Relaxed structures from a DFT study of the aqueous equilibrium [Cu(SO4)(H2O)5] ⇌ [Cu(SO4)(OH)(H2O)4]⁻ + H⁺; ligand, in any protonation state: sulfate

They can include metastable forms and fragments. Learned potentials proposed many of the starting structures.

A dissolved species (1 Cu, 10 H, 9 O and 1 S atoms, doublet), relaxed in B3LYP-D4 in a continuum of water:
21
pbc="F F F"
Cu -0.329 0.264 -0.187
O -0.287 -1.04 1.282
S 0.893 -1.963 1.587
O 2.065 -1.119 1.914
O 0.505 -2.817 2.708
O 1.164 -2.758 0.358
O -2.553 -0.295 -0.688
O -1.065 1.638 1.157
O 0.306 -1.132 -1.524
O -0.446 1.696 -1.625
O 1.895 0.986 0.185
H -2.642 -0.749 -1.541
H -3.154 0.464 -0.751
H -0.773 2.548 0.979
H -0.767 1.44 2.061
H 0.708 -1.858 -0.963
H 1.018 -0.804 -2.097
H 0.425 1.924 -1.994
H -0.988 1.425 -2.385
H 2.122 0.314 0.872
H 1.901 1.836 0.651

A dissolved species (1 Cu, 6 H, 7 O and 1 S atoms, doublet), relaxed in B3LYP-D4 in a continuum of water:
15
pbc="F F F"
Cu -0.435 0.1 -0.127
O 0.081 -1.699 -0.841
S 0.015 -2.392 0.524
O 1.335 -2.844 0.938
O -0.985 -3.449 0.519
O -0.447 -1.21 1.383
O -1.402 1.572 0.85
O 1.629 0.987 0.155
O -0.763 0.983 -1.905
H -1.295 1.534 1.815
H -1.142 2.473 0.592
H 2.283 0.542 -0.408
H 1.954 0.849 1.059
H -0.594 1.941 -1.921
H -0.235 0.613 -2.633

A dissolved species (1 Cu, 10 H, 9 O and 1 S atoms, doublet), relaxed in B3LYP-D4 in a continuum of water:
21
pbc="F F F"
Cu -0.293 0.208 -0.268
O -0.362 -1.099 1.199
S 0.794 -2.019 1.594
O 1.94 -1.172 1.996
O 0.328 -2.865 2.692
O 1.149 -2.823 0.394
O -2.456 -0.364 -0.976
O -1.154 1.573 1.005
O 0.469 -1.177 -1.547
O -0.259 1.591 -1.761
O 1.89 0.951 0.291
H -3.103 0.348 -0.849
H -2.5 -0.568 -1.923
H -0.756 2.458 0.955
H -1.039 1.288 1.928
H 0.822 -1.908 -0.963
H 1.226 -0.837 -2.052
H -1.071 2.123 -1.815
H 0.465 2.232 -1.654
H 2.065 0.267 0.982
H 1.848 1.792 0.772

A dissolved species (1 Cu, 8 H, 8 O and 1 S atoms, doublet), relaxed in B3LYP-D4 in a continuum of water:
18
pbc="F F F"
Cu 0.016 -0.595 -0.513
O 0.794 1.136 -0.968
S 0.416 2.443 -0.259
O 1.157 3.52 -0.91
O 0.772 2.304 1.171
O -1.054 2.613 -0.41
O -1.842 0.132 -0.749
O 1.846 -1.403 -0.834
O -0.735 -2.461 -0.472
O 0.235 -0.313 1.723
H -0.196 -3.107 0.018
H -2.476 -0.183 -0.084
H 0.429 0.656 1.743
H 2.551 -0.752 -0.679
H -1.629 -2.525 -0.095
H 2.064 -2.169 -0.275
H -0.6 -0.417 2.204
H -1.749 1.121 -0.614

A dissolved species with 12 outer waters (1 Cu, 34 H, 21 O and 1 S atoms, doublet), relaxed in B3LYP-D4 in a continuum of water:
57
pbc="F F F"
Cu 0.419 0.056 -0.476
O 0.434 -1.322 0.95
S 1.517 -2.325 1.276
O 2.717 -1.599 1.754
O 0.97 -3.188 2.349
O 1.837 -3.106 0.065
O -1.792 -0.48 -1.167
O -0.314 1.4 0.823
O 1.22 -1.231 -1.774
O 0.326 1.458 -1.957
O 2.752 0.807 0.309
H -2.125 0.421 -1.372
H -1.74 -0.941 -2.04
H 0.367 1.694 1.48
H -1.078 1.062 1.36
H 1.593 -2.004 -1.288
H 1.915 -0.864 -2.388
H -0.482 2.009 -1.813
H 1.138 2.02 -1.979
H 2.969 -0.048 0.738
H 2.507 1.394 1.057
O -3.076 -1.698 0.936
H -2.547 -2.468 1.251
H -2.621 -1.365 0.126
O 2.914 2.189 -1.995
H 3.457 2.99 -1.968
H 3.042 1.728 -1.129
O -1.696 -3.895 1.937
H -1.728 -4.65 1.33
H -0.738 -3.705 2.057
O -0.282 -1.49 4.255
H -0.932 -0.997 3.732
H 0.088 -2.148 3.627
O 2.851 -0.103 -3.585
H 3.003 0.761 -3.14
H 2.069 0.057 -4.153
O -3.51 2.744 0.738
H -3.209 1.998 1.309
H -3.227 3.546 1.203
O -2.509 0.598 2.167
H -2.765 -0.307 1.828
H -2.581 0.569 3.133
O -2.222 2.267 -1.604
H -2.683 2.525 -0.763
H -2.764 2.618 -2.326
O 2.131 -0.049 4.039
H 2.446 -0.601 3.289
H 1.261 -0.453 4.261
O -1.538 -1.671 -3.627
H -2.355 -1.677 -4.148
H -0.962 -0.994 -4.056
O 1.669 2.094 2.497
H 1.787 2.946 2.943
H 1.828 1.379 3.175
O 0.193 0.311 -4.48
H -0.111 0.946 -5.146
H 0.168 0.795 -3.62

A dissolved species with 12 outer waters (1 Cu, 32 H, 20 O and 1 S atoms, doublet), relaxed in B3LYP-D4 in a continuum of water:
54
pbc="F F F"
Cu -0.144 -0.69 -0.429
O 0.113 1.187 -1.001
S -0.224 2.361 -0.104
O 0.036 3.591 -0.853
O 0.607 2.273 1.119
O -1.667 2.251 0.261
O -2.125 -0.4 -0.441
O 1.789 -1.006 -0.833
O -0.454 -2.652 -0.167
O 0.197 -0.349 1.844
H 0.342 -3.069 0.242
H -2.549 -1.032 0.201
H 0.342 0.621 1.856
H 2.323 -0.296 -0.346
H -1.221 -2.764 0.452
H 2.076 -1.873 -0.455
H -0.587 -0.513 2.423
H -2.268 0.515 -0.111
O 3.048 0.869 0.497
H 3.532 1.424 -0.167
H 2.292 1.422 0.787
O 2.15 3.493 -2.691
H 1.817 2.823 -3.337
H 1.426 3.572 -2.033
O -4.989 -3.865 1.373
H -5.714 -3.456 1.873
H -4.856 -4.726 1.8
O -2.705 -2.344 1.283
H -2.576 -1.871 2.138
H -3.528 -2.883 1.357
O 2.235 -0.817 -3.565
H 3.194 -0.848 -3.696
H 2.109 -0.894 -2.591
O 2.073 -3.269 0.647
H 2.649 -4.046 0.591
H 2.4 -2.712 1.401
O 4.266 2.395 -1.394
H 4.735 1.845 -2.04
H 3.506 2.794 -1.898
O 2.675 -1.337 2.453
H 3.166 -0.696 1.908
H 1.745 -1.013 2.365
O -2.765 1.86 2.758
H -3.711 2.018 2.62
H -2.348 2.031 1.882
O 1.168 1.566 -4.395
H 1.567 0.701 -4.123
H 1.411 1.674 -5.327
O -2.065 -0.678 3.339
H -1.998 -0.806 4.297
H -2.402 0.248 3.2
O -3.627 2.756 -1.673
H -3.539 2.014 -2.29
H -2.925 2.6 -1.007

A dissolved species (1 Cu, 7 H, 8 O and 1 S atoms, charge -1, doublet), relaxed in B3LYP-D4 in a continuum of water:
17
pbc="F F F"
Cu 0.458 0.877 -0.112
O 0.54 -0.476 1.343
S 0.134 -1.938 1.22
O -1.315 -1.99 0.908
O 0.436 -2.604 2.488
O 0.916 -2.53 0.098
O 1.496 -0.406 -1.347
O -0.15 2.202 1.38
O -1.712 0.188 -0.662
O 0.633 2.354 -1.276
H -0.74 1.78 2.026
H 1.339 -1.312 -0.954
H -1.774 -0.061 -1.596
H 0.987 2.055 -2.126
H 1.132 -0.426 -2.247
H -1.727 -0.666 -0.163
H -0.652 2.952 1.02

A dissolved species (1 Cu, 5 H, 7 O and 1 S atoms, charge -1, doublet), relaxed in B3LYP-D4 in a continuum of water:
14
pbc="F F F"
Cu 0.435 0.819 -0.54
O -1.398 -0.794 1.646
S 0.052 -1.106 1.72
O 0.804 0.145 1.255
O 0.399 -2.198 0.777
O 0.478 -1.407 3.086
O -1.378 1.471 0.171
O 1.539 -0.782 -1.245
O 0.465 1.738 -2.155
H -0.222 2.421 -2.167
H -2.062 1.536 -0.515
H 1.229 -1.507 -0.643
H 1.292 -1.046 -2.147
H -1.634 0.71 0.757

A dissolved species (1 Cu, 3 H, 6 O and 1 S atoms, charge -1, doublet), relaxed in B3LYP-D4 in a continuum of water:
11
pbc="F F F"
Cu 0.442 0.354 0.075
O -0.899 -1.095 0.377
S -1.933 -0.535 -0.603
O -1.19 0.713 -1.082
O -3.161 -0.174 0.095
O -2.153 -1.463 -1.706
O 1.748 -0.412 1.424
O 1.572 1.785 -0.33
H 1.149 2.351 -0.993
H 2.669 -0.14 1.273
H 1.758 -1.384 1.47

A dissolved species (1 Cu, 7 H, 8 O and 1 S atoms, charge -1, doublet), relaxed in B3LYP-D4 in a continuum of water:
17
pbc="F F F"
Cu 0.42 0.898 -0.056
O 0.551 -0.543 1.306
S 0.218 -2.013 1.088
O -1.223 -2.114 0.75
O 0.536 -2.74 2.318
O 1.043 -2.495 -0.056
O 1.488 -0.263 -1.383
O -0.216 2.098 1.527
O -1.73 0.166 -0.635
O 0.529 2.455 -1.118
H -0.815 1.625 2.128
H 1.384 -1.197 -1.041
H -1.79 -0.014 -1.586
H 0.915 2.235 -1.978
H 1.107 -0.249 -2.275
H -1.703 -0.723 -0.203
H -0.712 2.873 1.216

A dissolved species (1 Cu, 7 H, 8 O and 1 S atoms, charge -1, doublet), relaxed in B3LYP-D4 in a continuum of water:
17
pbc="F F F"
Cu -0.821 0.142 0.52
O -0.162 0.865 -1.211
S 1.298 1.001 -1.623
O 1.987 1.809 -0.579
O 1.889 -0.359 -1.681
O 1.343 1.665 -2.927
O -2.33 -0.743 -0.612
O -1.785 -0.347 2.068
O 0.455 1.409 1.523
O 0.704 -1.649 0.402
H -1.996 -1.131 -1.438
H 1.216 -1.349 -0.389
H 0.908 0.971 2.261
H -1.336 -0.003 2.853
H 0.238 -2.449 0.116
H -2.766 -1.469 -0.136
H 1.159 1.639 0.852

A dissolved species (1 Cu, 5 H, 7 O and 1 S atoms, charge -1, doublet), relaxed in B3LYP-D4 in a continuum of water:
14
pbc="F F F"
Cu 0.213 0.166 0.728
O -1.024 1.569 -0.185
S -0.182 1.586 -1.452
O 1.067 0.848 -0.978
O 0.135 2.945 -1.868
O -0.845 0.804 -2.503
O -0.709 -1.565 -0.681
O -0.645 -0.149 2.367
O 1.915 -0.805 1.339
H 1.741 -1.443 2.051
H -0.932 -1.042 -1.474
H -1.524 0.257 2.349
H 2.355 -1.312 0.636
H -1.564 -1.86 -0.33

A dissolved species (1 Cu, 7 H, 8 O and 1 S atoms, charge -1, doublet), relaxed in B3LYP-D4 in a continuum of water:
17
pbc="F F F"
Cu -0.571 0.619 0.338
O 1.483 -1.419 -1.67
S 0.618 -2.098 -0.674
O -0.597 -1.215 -0.426
O 0.147 -3.396 -1.161
O 1.345 -2.237 0.619
O -0.933 2.274 1.167
O -2.186 0.985 -0.941
O 0.783 0.046 1.805
O 1.064 1.225 -1.19
H -0.266 2.439 1.849
H -2.843 1.577 -0.54
H -2.667 0.172 -1.169
H 0.356 -0.052 2.671
H 1.076 -0.869 1.528
H 1.364 0.324 -1.463
H 1.825 1.624 -0.742

A dissolved species (1 Cu, 3 H, 6 O and 1 S atoms, charge -1, doublet), relaxed in B3LYP-D4 in a continuum of water:
11
pbc="F F F"
Cu 0.361 0.11 0.381
O 0.532 -1.786 -0.38
S -0.733 -1.666 -1.225
O -1.156 -0.237 -0.866
O -0.424 -1.767 -2.647
O -1.745 -2.623 -0.791
O 1.885 0.096 1.458
O -0.298 1.959 0.86
H -0.793 2.395 0.145
H 1.975 0.932 1.939
H 0.396 2.586 1.126

A dissolved species (1 Cu, 5 H, 7 O and 1 S atoms, charge -1, doublet), relaxed in B3LYP-D4 in a continuum of water:
14
pbc="F F F"
Cu -0.28 -0.569 0.867
O 1.311 0.433 0.347
S 1.371 1.03 -1.062
O 2.649 1.724 -1.203
O 0.219 1.958 -1.191
O 1.241 -0.097 -2.019
O 0.391 -2.084 -0.381
O -1.405 1.166 0.803
O -1.465 -1.638 1.814
H -2.18 -1.099 2.184
H -0.918 1.674 0.099
H -0.331 -2.636 -0.723
H -1.338 1.696 1.615
H 0.734 -1.557 -1.149

A dissolved species (1 Cu, 5 H, 7 O and 1 S atoms, charge -1, doublet), relaxed in B3LYP-D4 in a continuum of water:
14
pbc="F F F"
Cu -0.491 -0.539 0.78
O 1.115 0.532 0.513
S 1.437 1.049 -0.892
O 2.675 1.823 -0.815
O 0.287 1.884 -1.323
O 1.577 -0.136 -1.774
O 0.367 -2.084 -0.335
O -1.678 1.096 0.336
O -1.762 -1.606 1.609
H -2.533 -1.076 1.858
H -1.083 1.593 -0.29
H 0.949 -1.568 -0.951
H -1.819 1.682 1.098
H 0.959 -2.651 0.186

A dissolved species (1 Cu, 7 H, 8 O and 1 S atoms, charge -1, doublet), relaxed in B3LYP-D4 in a continuum of water:
17
pbc="F F F"
Cu 0.131 0.968 0.114
O -0.608 -0.454 1.29
S -1.245 -1.755 0.819
O -2.366 -1.401 -0.096
O -0.218 -2.532 0.082
O -1.728 -2.478 1.997
O 1.206 -0.629 -1.237
O 0.793 2.548 -0.68
O 1.63 1.148 1.552
O -1.627 0.975 -0.959
H 0.254 2.772 -1.453
H 2.148 -0.655 -1.009
H 2.44 1.539 1.187
H -1.482 1.026 -1.917
H -2.039 0.082 -0.778
H 0.816 -1.441 -0.83
H 1.894 0.287 1.917

A dissolved species (1 Cu, 7 H, 8 O and 1 S atoms, charge -1, doublet), relaxed in B3LYP-D4 in a continuum of water:
17
pbc="F F F"
Cu -0.052 0.945 -0.119
O -1.246 -0.473 0.598
S -0.817 -1.861 1.051
O 0.245 -1.69 2.082
O -1.988 -2.544 1.603
O -0.267 -2.578 -0.126
O 0.865 -0.597 -1.61
O 0.78 2.547 -0.672
O 1.349 0.591 1.361
O -1.686 1.468 -1.308
H 1.659 2.602 -0.269
H 1.831 -0.619 -1.535
H 1.044 -0.257 1.796
H -1.417 1.931 -2.118
H -2.184 0.688 -1.603
H 0.552 -1.43 -1.178
H 1.331 1.275 2.049

A dissolved species (1 Cu, 7 H, 8 O and 1 S atoms, charge -1, doublet), relaxed in B3LYP-D4 in a continuum of water:
17
pbc="F F F"
Cu 0.027 0.974 -0.083
O -1.187 -0.288 0.857
S -0.817 -1.681 1.351
O -0.425 -2.497 0.175
O 0.34 -1.537 2.277
O -1.982 -2.246 2.034
O 0.717 -0.723 -1.522
O 1.051 2.405 -0.77
O 1.404 0.736 1.445
O -1.66 1.475 -1.2
H 0.685 2.697 -1.617
H 1.682 -0.81 -1.514
H 2.311 0.661 1.11
H -1.466 1.772 -2.104
H -2.242 0.702 -1.297
H 0.381 -1.497 -1.005
H 1.179 -0.142 1.862

A dissolved species (1 Cu, 7 H, 8 O and 1 S atoms, charge -1, doublet), relaxed in B3LYP-D4 in a continuum of water:
17
pbc="F F F"
Cu -0.051 0.734 -0.544
O -0.191 -2.474 0.909
S 1.078 -1.718 1.049
O 1.189 -0.763 -0.132
O 1.045 -0.895 2.29
O 2.242 -2.606 1.028
O -0.896 2.31 -1.147
O -1.869 -0.684 -0.271
O -0.053 1.345 1.44
O 0.291 0.227 -2.542
H -1.249 2.792 -0.385
H -2.493 -0.319 0.375
H -1.417 -1.43 0.195
H 0.499 2.13 1.58
H 0.392 0.595 1.929
H 1.13 -0.25 -2.654
H 0.351 1.006 -3.12

A dissolved species (1 Cu, 5 H, 7 O and 1 S atoms, charge -1, doublet), relaxed in B3LYP-D4 in a continuum of water:
14
pbc="F F F"
Cu -0.596 0.279 0.356
O -0.392 -0.098 -1.616
S -0.431 -1.617 -1.471
O -0.94 -1.761 -0.049
O -1.345 -2.213 -2.436
O 0.934 -2.15 -1.574
O -0.53 2.307 0.086
O 1.769 -0.156 0.476
O -1.084 0.283 2.167
H -1.025 1.177 2.535
H -0.327 2.806 0.895
H 1.991 -0.531 1.342
H 1.836 -0.906 -0.146
H 0.14 2.58 -0.564

A dissolved species (1 Cu, 7 H, 8 O and 1 S atoms, charge -1, doublet), relaxed in B3LYP-D4 in a continuum of water:
17
pbc="F F F"
Cu 0.623 -0.088 -0.696
O 0.416 1.645 0.314
S -0.367 1.775 1.612
O -0.269 3.162 2.07
O 0.24 0.836 2.599
O -1.774 1.384 1.348
O 1.25 -0.994 1.008
O 0.395 0.737 -2.379
O -1.602 -0.808 -0.271
O 1.252 -1.799 -1.687
H 1.016 -2.63 -1.241
H -1.839 -0.045 0.311
H 0.91 -0.423 1.758
H 0.12 1.653 -2.227
H 0.874 -1.878 1.142
H -2.106 -0.668 -1.086
H 0.86 -1.858 -2.574

A dissolved species (1 Cu, 5 H, 7 O and 1 S atoms, charge -1, doublet), relaxed in B3LYP-D4 in a continuum of water:
14
pbc="F F F"
Cu 0.563 -0.285 0.51
O 1.433 0.294 -1.289
S 0.597 1.562 -1.362
O 0.032 1.619 0.053
O 1.417 2.73 -1.652
O -0.5 1.382 -2.322
O 1.4 -1.923 0.881
O -1.378 -0.991 -0.766
O -0.283 -0.191 2.377
H 1.872 -2.225 0.091
H -1.396 -0.285 -1.441
H -2.189 -0.856 -0.251
H -1.156 0.236 2.391
H -0.412 -1.066 2.78

A dissolved species with 12 outer waters (1 Cu, 31 H, 20 O and 1 S atoms, charge -1, doublet), relaxed in B3LYP-D4 in a continuum of water:
53
pbc="F F F"
Cu 1.175 -1.265 -0.408
O 1.44 0.468 0.616
S 0.714 0.797 1.906
O 1.191 2.094 2.387
O 0.991 -0.286 2.88
O -0.744 0.831 1.601
O 1.899 -2.229 1.201
O 0.81 -0.343 -2.044
O -1.103 -1.579 0.291
O 1.271 -3.038 -1.419
H 1.04 -3.784 -0.815
H -1.191 -0.783 0.858
H 1.601 -1.727 1.997
H 0.189 0.378 -1.827
H 1.542 -3.149 1.256
H -1.667 -1.381 -0.498
H 0.61 -3.02 -2.15
O 0.787 -4.649 0.721
H 1.082 -5.54 0.959
H -0.162 -4.566 1.005
O -0.503 -2.154 -3.332
H 0.025 -1.371 -2.958
H -0.324 -2.179 -4.283
O 2.707 2.467 -0.879
H 2.31 1.794 -0.286
H 2.884 1.965 -1.708
O 2.482 0.222 5.172
H 2.521 -0.63 5.63
H 1.957 0.043 4.361
O -2.55 -0.829 -1.939
H -1.978 -1.303 -2.581
H -2.155 0.063 -1.866
O -2.55 2.97 1.96
H -3.051 2.917 1.115
H -1.964 2.184 1.937
O -0.183 4.383 1.456
H -1.092 4.04 1.617
H 0.382 3.658 1.8
O -1.259 1.577 -1.119
H -1.088 1.313 -0.19
H -0.711 2.399 -1.238
O 0.295 3.795 -1.223
H 0.112 4.092 -0.299
H 1.19 3.378 -1.163
O -1.714 -3.963 1.426
H -1.58 -3.066 1.024
H -2.44 -4.362 0.924
O 2.959 0.784 -3.081
H 2.701 1.175 -3.928
H 2.131 0.332 -2.733
O -3.703 2.734 -0.59
H -2.88 2.272 -0.884
H -4.404 2.069 -0.659

A dissolved species with 12 outer waters (1 Cu, 31 H, 20 O and 1 S atoms, charge -1, doublet), relaxed in B3LYP-D4 in a continuum of water:
53
pbc="F F F"
Cu 1.263 -0.491 -0.269
O 0.914 1.197 0.804
S 0.373 1.29 2.216
O 0.228 2.707 2.556
O 1.32 0.595 3.117
O -0.949 0.595 2.244
O 1.748 -1.515 1.423
O 1.344 0.537 -1.888
O -1.008 -1.113 0.055
O 1.776 -2.146 -1.292
H 1.569 -3.016 -0.862
H -1.136 -0.543 0.844
H 1.72 -0.895 2.189
H 1.437 1.483 -1.668
H 1.054 -2.2 1.605
H -1.658 -0.771 -0.604
H 1.433 -2.185 -2.224
O 3.085 -0.236 -3.733
H 3.137 0.471 -4.393
H 2.48 0.119 -3.012
O -1.426 -1.694 3.755
H -2.369 -1.751 3.973
H -1.325 -0.861 3.24
O -0.4 -3.21 1.674
H -0.796 -2.632 0.981
H -0.787 -2.858 2.509
O 1.726 3.267 -0.859
H 0.935 3.816 -1.068
H 1.442 2.698 -0.115
O -0.547 4.793 -1.344
H -1.085 4.417 -2.057
H -1.023 4.547 -0.507
O 1.247 -4.535 -0.115
H 2.058 -4.904 0.268
H 0.702 -4.261 0.653
O -2.716 0.12 -1.702
H -3.467 -0.375 -2.06
H -2.045 0.175 -2.436
O -3.051 1.665 0.653
H -2.384 1.26 1.246
H -2.938 1.195 -0.2
O -1.726 4.078 0.999
H -2.285 3.292 0.792
H -1.011 3.702 1.555
O -0.687 0.121 -3.448
H -0.664 0.773 -4.164
H 0.094 0.35 -2.836
O 1.018 -2.089 -3.905
H 0.284 -1.437 -3.872
H 1.805 -1.519 -4.067
O 0.575 -0.702 5.501
H 0.904 -0.163 4.752
H -0.187 -1.164 5.096

A dissolved species with 12 outer waters (1 Cu, 29 H, 19 O and 1 S atoms, charge -1, doublet), relaxed in B3LYP-D4 in a continuum of water:
50
pbc="F F F"
Cu 0.519 0.071 0.788
O -0.599 1.682 0.018
S 0.527 2.186 -0.863
O 1.597 1.131 -0.605
O 0.975 3.5 -0.412
O 0.139 2.183 -2.273
O -0.35 -1.425 -0.654
O -0.514 -0.311 2.352
O 2.1 -1.025 1.415
H 1.764 -1.678 2.072
H -1.275 -1.119 -0.761
H -1.468 -0.27 2.147
H 2.472 -1.573 0.663
H -0.391 -2.307 -0.214
O 0.493 -2.602 2.982
H 0.467 -2.833 3.921
H -0.021 -1.735 2.865
O 0.375 -1.572 -4.034
H -0.359 -0.928 -3.858
H 0.551 -1.498 -4.984
O 4.307 0.663 -4.151
H 3.659 0.176 -3.586
H 4.945 -0.012 -4.429
O 3.053 -2.454 -0.626
H 2.476 -3.223 -0.75
H 2.852 -1.855 -1.394
O -2.528 2.812 2.513
H -1.748 2.538 3.067
H -3.13 3.266 3.123
O -3.33 0.235 1.863
H -3.16 1.178 2.105
H -4.056 -0.058 2.433
O -1.53 0.296 -3.467
H -0.961 0.982 -3.054
H -2.117 0.018 -2.741
O -0.314 -3.837 0.679
H -0.005 -3.526 1.564
H 0.402 -4.396 0.343
O -0.312 1.904 3.769
H -0.403 1.692 4.709
H -0.341 1.02 3.288
O -2.715 0.099 -0.828
H -2.041 0.789 -0.65
H -3.143 0.003 0.051
O 2.475 -0.636 -2.551
H 2.103 0.03 -1.931
H 1.711 -0.96 -3.092
O -1.127 4.849 1.068
H -0.407 4.396 0.59
H -1.618 4.132 1.523

A dissolved species with 12 outer waters (1 Cu, 29 H, 19 O and 1 S atoms, charge -1, doublet), relaxed in B3LYP-D4 in a continuum of water:
50
pbc="F F F"
Cu 0.758 -0.092 0.719
O -0.386 1.452 -0.082
S -0.07 1.1 -1.521
O 0.828 -0.104 -1.332
O 0.653 2.186 -2.181
O -1.286 0.723 -2.25
O -0.974 -1.636 0.72
O 0.629 0.325 2.578
O 2.423 -1.173 0.984
H 2.208 -2.057 1.396
H -1.817 -1.21 0.42
H -0.002 1.049 2.704
H 2.905 -1.351 0.133
H -1.073 -1.842 1.672
O -3.134 -0.401 -0.417
H -3.479 0.442 -0.05
H -2.583 -0.102 -1.169
O -1.366 4.477 -2.087
H -2.135 3.909 -2.33
H -0.597 3.891 -2.209
O 3.013 0.743 3.725
H 3.627 0.217 3.191
H 2.127 0.601 3.289
O -3.989 2.215 0.195
H -4.774 2.504 0.684
H -3.256 2.827 0.462
O 3.637 -1.49 -1.402
H 4.452 -2.007 -1.482
H 2.933 -2.003 -1.878
O -1.762 3.75 0.632
H -1.668 4.192 -0.241
H -1.201 2.954 0.517
O -3.398 2.601 -2.541
H -2.713 1.903 -2.572
H -3.764 2.511 -1.634
O -0.324 -1.99 3.394
H 0.025 -1.061 3.23
H -0.722 -1.993 4.277
O 1.625 -3.48 2.09
H 0.927 -3.075 2.655
H 1.14 -3.799 1.297
O 1.376 -2.556 -2.488
H 1.023 -1.669 -2.271
H 0.987 -3.127 -1.786
O 0.202 -3.852 -0.31
H -0.351 -3.085 -0.015
H -0.417 -4.582 -0.46
O 3.562 1.281 -2.17
H 3.554 0.334 -1.92
H 2.626 1.551 -2.165

A dissolved species with 12 outer waters (1 Cu, 33 H, 21 O and 1 S atoms, charge -1, doublet), relaxed in B3LYP-D4 in a continuum of water:
56
pbc="F F F"
Cu -0.393 -1.015 -0.019
O 0.705 0.642 0.317
S 0.529 1.98 -0.365
O 0.519 1.757 -1.831
O 1.681 2.818 0.025
O -0.744 2.586 0.075
O 1.668 -2.346 0.565
O -1.404 -2.633 -0.351
O 0.26 -0.921 -1.973
O -0.988 -0.951 1.954
O -2.439 0.358 -0.452
H 1.383 -3.215 0.203
H 2.314 -1.972 -0.079
H -1.763 -2.581 -1.252
H 0.314 0.045 -2.168
H -0.428 -1.311 -2.577
H -1.83 -1.464 2.031
H -1.185 -0.009 2.234
H -2.732 0.357 -1.389
H -2.079 1.252 -0.303
O 0.372 -4.57 -0.425
H -0.373 -3.891 -0.396
H 0.157 -5.218 0.262
O 3.997 1.345 -0.54
H 4.494 1.814 -1.227
H 3.235 1.932 -0.335
O 0.819 2.416 3.956
H 1.018 3.22 3.423
H 1.406 1.726 3.559
O 1.363 4.517 2.197
H 1.507 3.951 1.404
H 2.217 4.946 2.355
O 1.287 -1.991 3.233
H 0.389 -1.654 3.031
H 1.592 -2.248 2.332
O -1.475 2.492 -3.568
H -1.05 2.537 -4.437
H -0.746 2.283 -2.937
O -3.087 -2.659 1.649
H -3.913 -2.214 1.407
H -2.553 -2.716 0.795
O -1.814 -1.972 -3.293
H -2.369 -1.157 -3.372
H -1.726 -2.326 -4.19
O 3.126 -1.141 -1.449
H 2.245 -1.024 -1.851
H 3.399 -0.241 -1.154
O 2.33 0.538 2.614
H 2.057 -0.342 2.96
H 1.832 0.608 1.772
O -1.448 1.592 2.635
H -0.678 1.883 3.186
H -1.285 2.021 1.769
O -3.121 0.393 -3.16
H -4.025 0.595 -3.444
H -2.565 1.179 -3.407

A dissolved species with 12 outer waters (1 Cu, 33 H, 21 O and 1 S atoms, charge -1, doublet), relaxed in B3LYP-D4 in a continuum of water:
56
pbc="F F F"
Cu -0.769 -0.583 -0.514
O 0.604 0.687 0.273
S 0.546 2.198 0.237
O 0.46 2.646 -1.169
O 1.78 2.696 0.875
O -0.656 2.638 0.987
O 0.701 -1.945 -0.787
O -2.027 -1.82 -1.333
O -0.125 0.393 -2.696
O -1.178 -1.251 1.868
O -2.306 0.726 -0.142
H 0.584 -2.777 -0.266
H 1.641 -1.631 -0.703
H -1.478 -2.485 -1.777
H 0.009 1.301 -2.356
H -0.974 0.389 -3.171
H -1.97 -1.811 1.776
H -1.427 -0.439 2.369
H -2.802 1.077 -0.928
H -1.945 1.514 0.319
O 0.798 -2.782 2.917
H 0.019 -2.227 2.659
H 0.802 -3.453 2.206
O -2.758 -0.504 -3.504
H -3.238 -1.068 -4.127
H -2.556 -1.067 -2.693
O 2.107 -0.374 2.441
H 1.611 -0.028 1.67
H 1.757 -1.283 2.585
O 0.045 -4.208 0.592
H -0.932 -4.065 0.655
H 0.163 -5.06 0.146
O -1.472 1.137 3.188
H -2.367 1.443 3.399
H -1.165 1.733 2.467
O 4.085 1.328 0.017
H 4.452 0.982 0.863
H 3.298 1.845 0.293
O -3.624 1.685 -2.291
H -3.443 0.891 -2.863
H -4.587 1.75 -2.204
O 3.264 -1.152 -0.816
H 3.517 -0.227 -0.559
H 3.554 -1.245 -1.736
O -2.584 -3.37 0.728
H -2.496 -2.791 -0.091
H -3.381 -3.905 0.604
O -1.833 3.857 -2.255
H -1.044 3.452 -1.839
H -2.481 3.124 -2.308
O 4.758 0.127 2.435
H 5.243 -0.695 2.263
H 3.802 -0.139 2.468
O 2.721 5.233 0.185
H 2.377 4.341 0.407
H 2.919 5.186 -0.762
